Relaxed structures from a DFT study of these cases:
- HfCl4 adsorbed on a full inhibitor layer of trimethoxy(phenyl)silane (bound by SiPh(OMe)3 → SiC9H13O3* + ½ H2; 1.3 per nm²) on bare W(110)
- the reaction HfCl4 → HfCl3* + Cl* at a full inhibitor layer of trimethoxy(phenyl)silane (bound by SiPh(OMe)3 → SiC9H13O3* + ½ H2; 1.3 per nm²) on bare W(110)
- the reaction [C3H9O3Si]* + HfCl4 → Cl* + [C3H9O3Si]HfCl3* at a full inhibitor layer of trimethoxy(phenyl)silane (bound by SiPh(OMe)3 → SiC9H13O3* + ½ H2; 1.3 per nm²) on bare W(110)
- HfCl4 adsorbed on a full inhibitor layer of trimethoxy(phenyl)silane (bound by SiPh(OMe)3 → SiC9H13O3* + ½ H2; 1.3 per nm²), less one molecule per cell, on bare W(110)
- the reaction HfCl4 → HfCl3* + Cl* at a full inhibitor layer of trimethoxy(phenyl)silane (bound by SiPh(OMe)3 → SiC9H13O3* + ½ H2; 1.3 per nm²), less one molecule per cell, on bare W(110)

They can include metastable forms and reference structures, such as a clean host or a free molecule. Learned potentials proposed many of the starting structures, and made any amorphous part.

A slab (C18Cl4H26HfO6Si2W84), relaxed in r2SCAN+rVV10 with the first 42 atoms held:
141
Lattice="12.9382 0 0 -5.9863 11.47 0 0 0 27.5" pbc="T T F"
W 3.862 0.273 6
W 11.586 0.819 6
W 6.373 1.365 6
W 1.159 1.912 6
W 8.883 2.458 6
W 3.669 3.004 6
W -1.545 3.55 6
W 6.179 4.096 6
W 0.965 4.643 6
W 8.69 5.189 6
W 3.476 5.735 6
W -1.738 6.281 6
W 5.986 6.827 6
W 0.772 7.374 6
W 8.497 7.92 6
W 3.283 8.466 6
W -1.931 9.012 6
W 5.793 9.558 6
W 0.579 10.104 6
W -4.635 10.651 6
W 3.09 11.197 6
W 0 0 8.235
W 7.724 0.546 8.235
W 2.51 1.092 8.235
W 10.235 1.639 8.235
W 5.021 2.185 8.235
W -0.193 2.731 8.235
W 7.531 3.277 8.235
W 2.317 3.823 8.235
W 10.042 4.37 8.235
W 4.828 4.916 8.235
W -0.386 5.462 8.235
W 7.338 6.008 8.235
W 2.124 6.554 8.235
W -3.09 7.101 8.235
W 4.635 7.647 8.235
W -0.579 8.193 8.235
W 7.145 8.739 8.235
W 1.931 9.285 8.235
W -3.283 9.832 8.235
W 4.441 10.378 8.235
W -0.772 10.924 8.235
W 3.877 0.256 10.439
W -1.556 3.53 10.447
W 5.966 6.852 10.447
W 11.59 0.834 10.481
W 6.38 1.384 10.488
W 1.155 1.902 10.466
W 8.883 2.475 10.495
W 3.667 2.983 10.47
W 6.179 4.118 10.472
W 0.957 4.632 10.471
W 8.681 5.209 10.501
W 3.464 5.707 10.475
W -1.722 6.261 10.467
W 0.791 7.376 10.465
W 8.482 7.924 10.486
W 3.282 8.467 10.456
W -1.945 9.002 10.487
W 5.79 9.575 10.453
W 0.576 10.101 10.483
W -4.623 10.655 10.487
W 3.099 11.205 10.468
W 4.631 7.633 12.55
W 7.716 0.578 12.598
W 4.992 2.244 12.583
W 4.812 4.936 12.633
W -0.341 5.474 12.593
W 2.112 6.555 12.617
W 4.475 10.374 12.594
W 2.503 1.076 12.654
W 10.196 1.615 12.745
W -0.168 2.739 12.673
W 10.018 4.358 12.673
W 7.214 5.999 12.705
W -2.962 7.057 12.739
W -0.5 8.231 12.709
W 7.214 8.741 12.696
W 1.989 9.258 12.705
W -3.285 9.853 12.675
W -0.798 10.887 12.66
W 6.907 11.418 12.713
W 7.457 3.287 12.769
W 2.33 3.832 12.834
C -4.155 8.336 14.202
C 0.693 1.081 14.352
C 9.265 5.655 14.395
C 7.562 7.466 14.535
Cl 6.371 0.389 14.738
C 7.848 6.032 14.729
C 2.098 0.961 14.779
C 2.882 2.168 14.8
C 0.016 2.322 14.776
C 0.795 3.534 14.818
O 9.976 1.72 14.892
O 7.831 3.232 14.944
Si 9.529 3.394 14.891
C -2.947 7.931 14.894
C 2.263 3.51 14.971
C -2.684 6.548 14.954
H 3.906 2.095 15.172
H 0.31 4.428 15.214
H 6.821 7.86 15.236
Cl 2.535 9.388 15.227
H 2.458 0.073 15.288
H -0.896 2.277 15.347
Hf 0.123 9.32 15.286
H -1.741 6.19 15.352
H -2.296 8.649 15.376
H 7.32 5.539 15.536
H 10.832 0.021 15.652
O 3.627 5.946 15.703
H 6.002 3.111 15.859
H 4.706 7.668 15.916
C 10.146 0.805 15.981
C 7.049 3.104 16.138
H 9.182 0.368 16.242
Si 3.004 4.563 16.293
O 10.078 3.677 16.413
C 4.308 6.871 16.548
H 7.305 2.173 16.648
Cl 0.16 7.323 16.571
H 10.561 1.342 16.833
H 7.244 3.945 16.806
Cl -1.438 10.388 16.819
O 4.261 3.775 16.992
H 9.066 5.395 17.049
H 5.133 6.379 17.072
H 3.619 7.31 17.274
C 9.857 4.709 17.359
H 3.599 1.868 17.532
O 1.916 4.915 17.452
H -2.168 5.29 17.502
H 1.003 3.034 17.592
H -0.081 4.435 17.599
C 0.891 4.067 17.938
C 4.09 2.748 17.959
H 5.077 2.447 18.313
H 9.581 4.248 18.31
H 3.508 3.109 18.812
H 0.913 4.079 19.029

A slab (C18Cl4H26HfO6Si2W84), relaxed in r2SCAN+rVV10 with the first 42 atoms held:
141
Lattice="12.9382 0 0 -5.9863 11.47 0 0 0 27.5" pbc="T T F"
W 3.862 0.273 6
W 11.586 0.819 6
W 6.373 1.365 6
W 1.159 1.912 6
W 8.883 2.458 6
W 3.669 3.004 6
W -1.545 3.55 6
W 6.179 4.096 6
W 0.965 4.643 6
W 8.69 5.189 6
W 3.476 5.735 6
W -1.738 6.281 6
W 5.986 6.827 6
W 0.772 7.374 6
W 8.497 7.92 6
W 3.283 8.466 6
W -1.931 9.012 6
W 5.793 9.558 6
W 0.579 10.104 6
W -4.635 10.651 6
W 3.09 11.197 6
W 0 0 8.235
W 7.724 0.546 8.235
W 2.51 1.092 8.235
W 10.235 1.639 8.235
W 5.021 2.185 8.235
W -0.193 2.731 8.235
W 7.531 3.277 8.235
W 2.317 3.823 8.235
W 10.042 4.37 8.235
W 4.828 4.916 8.235
W -0.386 5.462 8.235
W 7.338 6.008 8.235
W 2.124 6.554 8.235
W -3.09 7.101 8.235
W 4.635 7.647 8.235
W -0.579 8.193 8.235
W 7.145 8.739 8.235
W 1.931 9.285 8.235
W -3.283 9.832 8.235
W 4.441 10.378 8.235
W -0.772 10.924 8.235
W 3.878 0.259 10.432
W -1.554 3.525 10.446
W 11.591 0.832 10.478
W 6.38 1.389 10.486
W 1.15 1.902 10.464
W 8.885 2.474 10.492
W 3.674 3 10.487
W 6.181 4.118 10.484
W 0.954 4.632 10.467
W 8.678 5.207 10.5
W 3.47 5.707 10.487
W -1.723 6.259 10.46
W 5.961 6.84 10.459
W 0.789 7.379 10.46
W 8.483 7.925 10.482
W 3.28 8.467 10.456
W -1.945 9.003 10.484
W 5.789 9.57 10.451
W 0.578 10.102 10.484
W -4.624 10.653 10.48
W 3.097 11.203 10.468
W 7.718 0.58 12.596
W 2.517 1.061 12.624
W 4.996 2.237 12.589
W -0.355 5.47 12.583
W 2.084 6.561 12.599
W 4.616 7.649 12.551
W 4.474 10.375 12.593
W 10.195 1.607 12.739
W -0.158 2.732 12.687
W 10.025 4.349 12.674
W 7.232 5.997 12.704
W -2.95 7.054 12.721
W -0.494 8.229 12.706
W 7.218 8.737 12.693
W 1.985 9.256 12.721
W -3.282 9.854 12.675
W -0.791 10.887 12.651
W 6.903 11.407 12.701
W 7.461 3.286 12.766
W 2.305 3.84 12.795
W 4.786 4.954 12.756
C -4.098 8.349 14.186
C 0.701 1.039 14.344
C 9.276 5.656 14.379
C 7.617 7.5 14.539
Cl 6.377 0.404 14.733
C 7.87 6.055 14.732
C 2.103 0.852 14.753
C 2.938 2.018 14.775
C 0.07 2.288 14.805
O 9.997 1.705 14.881
O 7.841 3.211 14.943
C 2.349 3.371 14.941
Si 9.538 3.375 14.889
C 0.892 3.453 14.918
C -2.653 6.534 14.926
H 5.172 7.227 14.858
C -2.892 7.921 14.869
H 3.956 1.904 15.158
O 4.473 5.317 15.168
H -3.56 11.407 15.236
H -0.866 2.264 15.34
H 0.459 4.359 15.339
H -1.713 6.158 15.314
H 6.925 7.928 15.266
Hf 0.048 9.363 15.288
Cl 2.466 9.369 15.292
H -2.252 8.629 15.381
H 7.37 5.584 15.571
H 4.766 11.423 15.619
C 4.694 6.651 15.658
H 6.094 3.794 15.831
H 3.752 7.126 15.922
C 10.122 0.777 15.962
Si 3.318 4.455 16.03
C 7.006 3.282 16.109
H 9.135 0.402 16.236
O 10.08 3.638 16.412
H 6.771 2.278 16.459
H 5.371 6.628 16.517
Cl -0.028 7.433 16.678
H 10.584 1.282 16.81
O 2.326 5.462 16.816
Cl -1.524 10.497 16.775
H 7.523 3.825 16.901
O 4.212 3.609 17.109
H 9.301 5.462 17.077
C 10.029 4.696 17.351
H -1.929 5.169 17.434
H 3.195 1.821 17.455
C 3.592 2.681 18.001
H 2.674 7.149 17.95
C 2.556 6.071 18.079
H 9.756 4.275 18.321
H 2.781 3.155 18.564
H 3.447 5.661 18.564
H 4.352 2.33 18.699
H 1.686 5.897 18.712

A slab (C18H26O6Si2W84), relaxed in r2SCAN+rVV10 with the first 42 atoms held:
136
Lattice="12.9382 0 0 -5.9863 11.47 0 0 0 27.5" pbc="T T F"
W 3.862 0.273 6
W 11.586 0.819 6
W 6.373 1.365 6
W 1.159 1.912 6
W 8.883 2.458 6
W 3.669 3.004 6
W -1.545 3.55 6
W 6.179 4.096 6
W 0.965 4.643 6
W 8.69 5.189 6
W 3.476 5.735 6
W -1.738 6.281 6
W 5.986 6.827 6
W 0.772 7.374 6
W 8.497 7.92 6
W 3.283 8.466 6
W -1.931 9.012 6
W 5.793 9.558 6
W 0.579 10.104 6
W -4.635 10.651 6
W 3.09 11.197 6
W 0 0 8.235
W 7.724 0.546 8.235
W 2.51 1.092 8.235
W 10.235 1.639 8.235
W 5.021 2.185 8.235
W -0.193 2.731 8.235
W 7.531 3.277 8.235
W 2.317 3.823 8.235
W 10.042 4.37 8.235
W 4.828 4.916 8.235
W -0.386 5.462 8.235
W 7.338 6.008 8.235
W 2.124 6.554 8.235
W -3.09 7.101 8.235
W 4.635 7.647 8.235
W -0.579 8.193 8.235
W 7.145 8.739 8.235
W 1.931 9.285 8.235
W -3.283 9.832 8.235
W 4.441 10.378 8.235
W -0.772 10.924 8.235
W 3.876 0.267 10.434
W -1.555 3.523 10.436
W -1.724 6.249 10.448
W 11.592 0.822 10.479
W 6.377 1.395 10.484
W 1.156 1.896 10.462
W 8.883 2.475 10.495
W 3.671 3 10.473
W 6.177 4.123 10.494
W 0.966 4.641 10.477
W 8.681 5.207 10.509
W 3.464 5.718 10.501
W 5.967 6.839 10.457
W 0.78 7.382 10.473
W 8.481 7.925 10.48
W 3.274 8.458 10.472
W -1.937 8.994 10.476
W 5.791 9.574 10.457
W 0.58 10.109 10.459
W -4.622 10.656 10.486
W 3.093 11.214 10.47
W 7.696 0.53 12.61
W 5.012 2.205 12.603
W -0.357 5.458 12.559
W 4.619 7.661 12.565
W -0.523 8.227 12.621
W 1.937 9.325 12.632
W 4.444 10.358 12.613
W -0.786 10.915 12.592
W 2.513 1.081 12.673
W 10.197 1.595 12.723
W -0.195 2.726 12.661
W 2.33 3.829 12.75
W 10.028 4.327 12.69
W 4.818 4.959 12.729
W 7.255 6.021 12.734
W 2.118 6.582 12.748
W -2.932 7.04 12.697
W 7.218 8.731 12.698
W -3.287 9.857 12.656
W 6.912 11.41 12.715
W 7.462 3.261 12.759
C -3.974 8.371 14.189
C 0.698 1.09 14.355
C 9.421 5.676 14.399
C 7.752 7.518 14.558
C 8.019 6.07 14.733
C 2.105 1.029 14.797
C -0.025 2.31 14.775
C 2.85 2.265 14.816
C 0.704 3.544 14.8
C -2.708 7.961 14.798
O 9.886 1.612 14.865
Si 9.508 3.301 14.879
C 2.167 3.563 14.911
C -2.484 6.561 14.894
O 7.805 3.258 14.954
O 2.086 6.415 15.024
H -1.947 8.667 15.129
H 3.878 2.237 15.186
H 0.183 4.429 15.177
H -1.516 6.189 15.233
H 2.491 0.156 15.31
H -0.94 2.232 15.341
O 4.512 5.231 15.322
H 5.171 7.196 15.287
H 7.053 7.941 15.284
H 7.52 5.552 15.545
H 0.772 7.913 15.526
Si 2.893 5.053 15.59
H 10.98 0.101 15.724
H 2.49 8.333 15.692
H 6.783 1.663 15.793
H 3.222 11.378 15.797
C 10.031 0.622 15.885
C 1.747 7.545 15.852
C 6.984 2.72 15.992
H 6.045 3.276 15.993
C 5.039 6.387 16.011
O 10.055 3.529 16.418
H 5.992 6.123 16.459
H 4.365 6.707 16.808
H 10.023 1.115 16.857
H 1.73 7.236 16.898
H 7.496 2.835 16.951
H 9.082 5.266 17.055
O 2.754 5.13 17.23
C 9.909 4.603 17.321
H -2.113 5.198 17.355
H 1.446 3.543 17.569
H 0.76 5.162 17.832
C 1.665 4.551 17.934
H 9.726 4.19 18.317
H 1.934 4.501 18.989

A slab (C18H26O6Si2W84), relaxed in r2SCAN+rVV10 with the first 42 atoms held:
136
Lattice="12.9382 0 0 -5.9863 11.47 0 0 0 27.5" pbc="T T F"
W 3.862 0.273 6
W 11.586 0.819 6
W 6.373 1.365 6
W 1.159 1.912 6
W 8.883 2.458 6
W 3.669 3.004 6
W -1.545 3.55 6
W 6.179 4.096 6
W 0.965 4.643 6
W 8.69 5.189 6
W 3.476 5.735 6
W -1.738 6.281 6
W 5.986 6.827 6
W 0.772 7.374 6
W 8.497 7.92 6
W 3.283 8.466 6
W -1.931 9.012 6
W 5.793 9.558 6
W 0.579 10.104 6
W -4.635 10.651 6
W 3.09 11.197 6
W 0 0 8.235
W 7.724 0.546 8.235
W 2.51 1.092 8.235
W 10.235 1.639 8.235
W 5.021 2.185 8.235
W -0.193 2.731 8.235
W 7.531 3.277 8.235
W 2.317 3.823 8.235
W 10.042 4.37 8.235
W 4.828 4.916 8.235
W -0.386 5.462 8.235
W 7.338 6.008 8.235
W 2.124 6.554 8.235
W -3.09 7.101 8.235
W 4.635 7.647 8.235
W -0.579 8.193 8.235
W 7.145 8.739 8.235
W 1.931 9.285 8.235
W -3.283 9.832 8.235
W 4.441 10.378 8.235
W -0.772 10.924 8.235
W 3.876 0.267 10.434
W -1.555 3.524 10.437
W -1.725 6.249 10.45
W 11.592 0.823 10.478
W 6.377 1.394 10.485
W 1.156 1.896 10.462
W 8.883 2.475 10.496
W 3.67 2.999 10.472
W 6.177 4.122 10.493
W 0.965 4.641 10.477
W 8.681 5.207 10.511
W 3.464 5.718 10.501
W 5.968 6.84 10.456
W 0.78 7.382 10.473
W 8.481 7.924 10.481
W 3.273 8.458 10.473
W -1.937 8.993 10.477
W 5.791 9.573 10.456
W 0.581 10.109 10.459
W -4.622 10.656 10.486
W 3.093 11.214 10.47
W 7.697 0.527 12.611
W 5.011 2.205 12.602
W -0.355 5.46 12.561
W 4.619 7.659 12.565
W -0.521 8.225 12.62
W 1.938 9.323 12.633
W 4.445 10.358 12.612
W -0.786 10.914 12.591
W 2.512 1.081 12.675
W 10.199 1.596 12.721
W -0.196 2.727 12.66
W 10.028 4.329 12.692
W 4.818 4.959 12.721
W 7.251 6.018 12.732
W 2.117 6.581 12.75
W -2.933 7.043 12.703
W 7.217 8.731 12.696
W -3.289 9.858 12.657
W 6.912 11.411 12.715
W 7.461 3.261 12.759
W 2.332 3.828 12.751
C -3.992 8.369 14.191
C 0.694 1.096 14.354
C 9.416 5.679 14.399
C 7.734 7.51 14.553
C 8.011 6.065 14.731
C 2.101 1.034 14.799
C -0.03 2.316 14.771
C 2.846 2.27 14.819
C 0.701 3.552 14.786
C -2.729 7.968 14.809
O 9.88 1.605 14.865
Si 9.507 3.294 14.879
C 2.165 3.568 14.91
C -2.498 6.57 14.904
O 7.804 3.254 14.954
O 2.079 6.418 15.021
H -1.976 8.679 15.144
H 3.873 2.241 15.189
H 0.178 4.437 15.161
H 2.484 0.161 15.314
H -0.94 2.241 15.347
H -1.532 6.202 15.253
H 4.939 7.283 15.333
H 7.021 7.928 15.268
O 4.495 5.25 15.372
H 7.512 5.54 15.54
Si 2.875 5.058 15.609
H 0.613 7.743 15.599
H 2.264 8.394 15.595
H 11.061 0.176 15.757
H 6.764 1.668 15.784
C 1.654 7.522 15.843
H 3.323 11.315 15.759
C 10.07 0.62 15.883
C 6.979 2.721 15.992
H 6.048 3.29 16.001
C 4.99 6.436 16.029
H 6.02 6.264 16.322
O 10.055 3.524 16.416
H 9.986 1.101 16.858
H 7.496 2.821 16.949
H 4.404 6.654 16.923
H 1.766 7.258 16.895
H 9.097 5.276 17.036
O 2.697 5.134 17.245
C 9.895 4.59 17.327
H -2.114 5.162 17.406
H 1.33 3.59 17.555
H 0.681 5.231 17.765
C 1.564 4.597 17.913
H 9.663 4.17 18.31
H 1.789 4.556 18.978

A slab (C18Cl4H26HfO6Si2W84), relaxed in r2SCAN+rVV10 with the first 42 atoms held:
141
Lattice="12.9382 0 0 -5.9863 11.47 0 0 0 27.5" pbc="T T F"
W 3.862 0.273 6
W 11.586 0.819 6
W 6.373 1.365 6
W 1.159 1.912 6
W 8.883 2.458 6
W 3.669 3.004 6
W -1.545 3.55 6
W 6.179 4.096 6
W 0.965 4.643 6
W 8.69 5.189 6
W 3.476 5.735 6
W -1.738 6.281 6
W 5.986 6.827 6
W 0.772 7.374 6
W 8.497 7.92 6
W 3.283 8.466 6
W -1.931 9.012 6
W 5.793 9.558 6
W 0.579 10.104 6
W -4.635 10.651 6
W 3.09 11.197 6
W 0 0 8.235
W 7.724 0.546 8.235
W 2.51 1.092 8.235
W 10.235 1.639 8.235
W 5.021 2.185 8.235
W -0.193 2.731 8.235
W 7.531 3.277 8.235
W 2.317 3.823 8.235
W 10.042 4.37 8.235
W 4.828 4.916 8.235
W -0.386 5.462 8.235
W 7.338 6.008 8.235
W 2.124 6.554 8.235
W -3.09 7.101 8.235
W 4.635 7.647 8.235
W -0.579 8.193 8.235
W 7.145 8.739 8.235
W 1.931 9.285 8.235
W -3.283 9.832 8.235
W 4.441 10.378 8.235
W -0.772 10.924 8.235
W 3.88 0.272 10.444
W -1.547 3.526 10.45
W -1.724 6.244 10.445
W 0.767 7.394 10.444
W 11.589 0.83 10.474
W 6.381 1.393 10.489
W 1.156 1.91 10.474
W 8.888 2.475 10.494
W 3.654 2.997 10.478
W 6.182 4.117 10.485
W 0.962 4.631 10.481
W 8.683 5.209 10.502
W 3.484 5.712 10.472
W 5.964 6.854 10.463
W 8.478 7.925 10.48
W 3.275 8.458 10.479
W -1.941 8.998 10.468
W 5.774 9.552 10.468
W 0.586 10.115 10.461
W -4.626 10.654 10.471
W 3.097 11.201 10.473
W 7.713 0.58 12.605
W 2.501 1.085 12.646
W 5.028 2.231 12.631
W 4.83 4.921 12.623
W -0.342 5.451 12.594
W 2.121 6.545 12.63
W -0.516 8.206 12.586
W 4.445 10.373 12.589
W -0.823 10.871 12.592
W 10.183 1.617 12.742
W -0.156 2.743 12.686
W 10.043 4.343 12.682
W 7.247 6.016 12.739
W -2.937 7.04 12.696
W 4.603 7.636 12.722
W 7.217 8.735 12.683
W 1.93 9.307 12.712
W -3.293 9.868 12.656
W 6.902 11.39 12.682
W 7.49 3.32 12.758
W 2.327 3.839 12.941
C -3.988 8.386 14.176
C 0.687 0.966 14.351
C 9.36 5.681 14.407
Cl 5.985 0.667 14.546
C 7.73 7.545 14.543
C 2.087 0.827 14.771
C 2.867 2.04 14.81
C -0.007 2.19 14.775
C 7.963 6.104 14.753
C -2.739 7.957 14.808
O 9.954 1.718 14.895
O 7.814 3.248 14.931
C 0.759 3.405 14.862
Si 9.521 3.394 14.898
C -2.536 6.559 14.897
C 2.231 3.372 15.064
H -1.969 8.646 15.148
H 3.883 1.975 15.185
Hf 2.365 7.166 15.211
H -3.545 11.387 15.246
H -0.938 2.113 15.315
H 0.263 4.279 15.28
H -1.585 6.175 15.253
Cl 4.684 8.024 15.302
H 7.029 7.973 15.26
Cl 1.707 9.5 15.281
H 7.451 5.668 15.604
H 4.378 11.326 15.642
H 6.062 3.992 15.691
C 9.796 0.744 15.927
H 8.741 0.48 16.03
C 6.912 3.402 16.03
H 6.565 2.422 16.351
O 10.036 3.646 16.44
O 3.285 5.648 16.547
Cl 0.429 6.675 16.602
Si 2.838 4.026 16.654
H 10.177 1.161 16.86
H 7.417 3.894 16.863
H 9.19 5.469 17.027
O 4.236 3.37 17.183
H 4.45 1.308 17.29
C 9.918 4.723 17.351
H 0.552 2.265 17.541
H -0.241 3.853 17.508
H -2.056 5.223 17.471
H 4.877 6.21 17.75
C 3.789 6.236 17.778
H 3.442 7.269 17.837
C 4.318 2.174 17.947
O 1.798 3.897 17.893
C 0.534 3.259 17.995
H 9.606 4.317 18.318
H 3.42 2.028 18.554
H 5.182 2.251 18.608
H 3.401 5.684 18.632
H 0.298 3.166 19.056

A slab (C18Cl4H26HfO6Si2W84), relaxed in r2SCAN+rVV10 with the first 42 atoms held:
141
Lattice="12.9382 0 0 -5.9863 11.47 0 0 0 27.5" pbc="T T F"
W 3.862 0.273 6
W 11.586 0.819 6
W 6.373 1.365 6
W 1.159 1.912 6
W 8.883 2.458 6
W 3.669 3.004 6
W -1.545 3.55 6
W 6.179 4.096 6
W 0.965 4.643 6
W 8.69 5.189 6
W 3.476 5.735 6
W -1.738 6.281 6
W 5.986 6.827 6
W 0.772 7.374 6
W 8.497 7.92 6
W 3.283 8.466 6
W -1.931 9.012 6
W 5.793 9.558 6
W 0.579 10.104 6
W -4.635 10.651 6
W 3.09 11.197 6
W 0 0 8.235
W 7.724 0.546 8.235
W 2.51 1.092 8.235
W 10.235 1.639 8.235
W 5.021 2.185 8.235
W -0.193 2.731 8.235
W 7.531 3.277 8.235
W 2.317 3.823 8.235
W 10.042 4.37 8.235
W 4.828 4.916 8.235
W -0.386 5.462 8.235
W 7.338 6.008 8.235
W 2.124 6.554 8.235
W -3.09 7.101 8.235
W 4.635 7.647 8.235
W -0.579 8.193 8.235
W 7.145 8.739 8.235
W 1.931 9.285 8.235
W -3.283 9.832 8.235
W 4.441 10.378 8.235
W -0.772 10.924 8.235
W 3.88 0.272 10.444
W -1.548 3.526 10.45
W -1.724 6.243 10.446
W 0.767 7.394 10.444
W 11.589 0.83 10.474
W 6.38 1.394 10.489
W 1.156 1.91 10.474
W 8.888 2.475 10.494
W 3.654 2.997 10.476
W 6.183 4.117 10.485
W 0.962 4.631 10.481
W 8.683 5.208 10.503
W 3.484 5.713 10.473
W 5.965 6.854 10.463
W 8.478 7.925 10.479
W 3.276 8.458 10.478
W -1.941 8.997 10.468
W 5.775 9.553 10.468
W 0.586 10.114 10.461
W -4.626 10.654 10.472
W 3.096 11.201 10.472
W 7.712 0.579 12.606
W 2.499 1.084 12.645
W 5.024 2.232 12.629
W 4.831 4.922 12.621
W -0.341 5.451 12.595
W 2.123 6.545 12.63
W -0.516 8.205 12.587
W 4.445 10.373 12.588
W -0.825 10.871 12.592
W 10.182 1.614 12.741
W -0.158 2.743 12.686
W 10.041 4.342 12.684
W 7.251 6.017 12.737
W -2.936 7.041 12.696
W 4.605 7.639 12.722
W 7.217 8.735 12.683
W 1.93 9.307 12.712
W -3.293 9.867 12.655
W 6.901 11.391 12.682
W 7.489 3.318 12.76
W 2.326 3.839 12.941
C -3.991 8.386 14.177
C 0.69 0.967 14.35
C 9.36 5.682 14.403
Cl 5.982 0.666 14.546
C 7.728 7.543 14.544
C 2.09 0.832 14.77
C 2.866 2.049 14.807
C -0.009 2.191 14.772
C 7.963 6.103 14.754
C -2.741 7.959 14.807
O 9.958 1.713 14.898
O 7.817 3.246 14.936
C 0.755 3.408 14.857
Si 9.524 3.388 14.898
C -2.537 6.562 14.894
C 2.227 3.379 15.064
H -1.973 8.649 15.149
H 3.882 1.986 15.18
Hf 2.36 7.166 15.211
H -0.938 2.112 15.315
H 0.256 4.28 15.275
H -1.586 6.179 15.25
Cl 4.682 8.012 15.305
H 7.024 7.973 15.256
Cl 1.713 9.504 15.281
H -3.543 11.396 15.253
H 7.447 5.659 15.598
H 4.346 11.307 15.627
H 6.059 3.936 15.728
C 9.791 0.737 15.926
H 8.731 0.5 16.044
C 6.929 3.368 16.049
H 6.612 2.376 16.368
O 10.032 3.643 16.443
O 3.266 5.648 16.557
Cl 0.421 6.691 16.607
Si 2.829 4.023 16.659
H 10.197 1.135 16.857
H 7.434 3.865 16.878
H 9.15 5.44 17.058
O 4.227 3.367 17.188
H 4.339 1.294 17.259
C 9.936 4.735 17.339
H -2.057 5.282 17.378
H 0.431 2.349 17.51
H -0.239 3.993 17.531
C 3.738 6.244 17.798
H 4.824 6.17 17.824
H 3.437 7.292 17.816
C 4.301 2.157 17.931
O 1.797 3.869 17.902
C 0.488 3.327 17.994
H 9.72 4.336 18.333
H 5.215 2.18 18.525
H 3.444 2.052 18.601
H 3.283 5.73 18.643
H 0.251 3.22 19.053

A slab (C18Cl4H26HfO6Si2W84), relaxed in r2SCAN+rVV10 with the first 42 atoms held:
141
Lattice="12.9382 0 0 -5.9863 11.47 0 0 0 27.5" pbc="T T F"
W 3.862 0.273 6
W 11.586 0.819 6
W 6.373 1.365 6
W 1.159 1.912 6
W 8.883 2.458 6
W 3.669 3.004 6
W -1.545 3.55 6
W 6.179 4.096 6
W 0.965 4.643 6
W 8.69 5.189 6
W 3.476 5.735 6
W -1.738 6.281 6
W 5.986 6.827 6
W 0.772 7.374 6
W 8.497 7.92 6
W 3.283 8.466 6
W -1.931 9.012 6
W 5.793 9.558 6
W 0.579 10.104 6
W -4.635 10.651 6
W 3.09 11.197 6
W 0 0 8.235
W 7.724 0.546 8.235
W 2.51 1.092 8.235
W 10.235 1.639 8.235
W 5.021 2.185 8.235
W -0.193 2.731 8.235
W 7.531 3.277 8.235
W 2.317 3.823 8.235
W 10.042 4.37 8.235
W 4.828 4.916 8.235
W -0.386 5.462 8.235
W 7.338 6.008 8.235
W 2.124 6.554 8.235
W -3.09 7.101 8.235
W 4.635 7.647 8.235
W -0.579 8.193 8.235
W 7.145 8.739 8.235
W 1.931 9.285 8.235
W -3.283 9.832 8.235
W 4.441 10.378 8.235
W -0.772 10.924 8.235
W 3.878 0.263 10.445
W -1.558 3.524 10.426
W -1.721 6.249 10.437
W 11.603 0.805 10.459
W 6.36 1.387 10.476
W 1.151 1.894 10.457
W 8.868 2.473 10.476
W 3.67 3.004 10.473
W 6.178 4.12 10.485
W 0.962 4.639 10.474
W 8.685 5.191 10.52
W 3.46 5.722 10.489
W 5.969 6.839 10.459
W 0.789 7.395 10.483
W 8.495 7.917 10.479
W 3.271 8.462 10.473
W -1.921 9.013 10.483
W 5.793 9.568 10.465
W 0.583 10.118 10.465
W -4.621 10.646 10.496
W 3.096 11.194 10.451
W -0.377 5.449 12.547
W 4.614 7.614 12.531
W 7.7 0.562 12.631
W 5.015 2.23 12.584
W -0.511 8.229 12.616
W 4.441 10.384 12.627
W 2.487 1.082 12.662
W 10.154 1.659 12.694
W -0.218 2.719 12.666
W 2.326 3.828 12.729
W 10.027 4.329 12.707
W 4.803 4.946 12.727
W 7.265 6.008 12.729
W 2.1 6.542 12.742
W -2.916 7.069 12.67
W 7.207 8.677 12.725
W 1.963 9.29 12.728
W -3.305 9.834 12.659
W -0.783 10.951 12.729
W 6.915 11.433 12.71
W 7.477 3.267 12.778
C -3.95 8.33 14.211
C 0.715 1.186 14.263
C 9.474 5.619 14.319
C 7.799 7.44 14.574
C 8.086 5.992 14.712
Cl 5.995 10.119 14.657
C 2.088 1.036 14.774
C -0.027 2.341 14.782
C 2.851 2.251 14.825
C 0.709 3.554 14.849
C -2.687 7.914 14.817
Si 9.226 2.17 14.918
C 2.171 3.545 14.902
C -2.454 6.518 14.853
O 7.748 3.091 14.965
O 2.001 6.344 15.058
Cl 2.88 9.161 15.14
H 3.87 2.214 15.211
H 0.197 4.436 15.231
O 4.487 5.293 15.196
H -1.493 6.139 15.196
H 5.227 7.223 15.172
H -1.944 8.613 15.193
Hf 1.252 10.935 15.217
Cl -1.193 10.982 15.23
H -0.967 2.245 15.306
H 7.124 7.832 15.333
H 2.367 0.165 15.352
H 0.457 7.647 15.409
H 7.626 5.457 15.538
Si 2.901 5.03 15.579
H 6.166 1.979 15.729
H 5.985 3.737 15.765
C 6.697 2.926 15.909
C 5.048 6.426 15.897
O 8.678 0.829 15.992
C 1.038 6.919 15.973
O 10.153 2.955 16.056
H 0.378 6.14 16.361
H 5.985 6.124 16.356
H 10.618 0.403 16.616
H 4.369 6.781 16.673
H 9.204 4.651 16.77
H 1.549 7.411 16.798
H 7.096 2.924 16.924
C 9.612 0.423 17.035
C 9.771 3.787 17.127
O 2.872 5.083 17.215
H 3.337 10.909 17.387
H 1.717 3.379 17.563
H 10.677 4.149 17.62
Cl 0.828 10.283 17.58
H 9.56 1.134 17.857
H 9.17 3.253 17.873
C 2.026 4.307 18.052
H 1.135 4.88 18.325
H 2.575 4.064 18.962
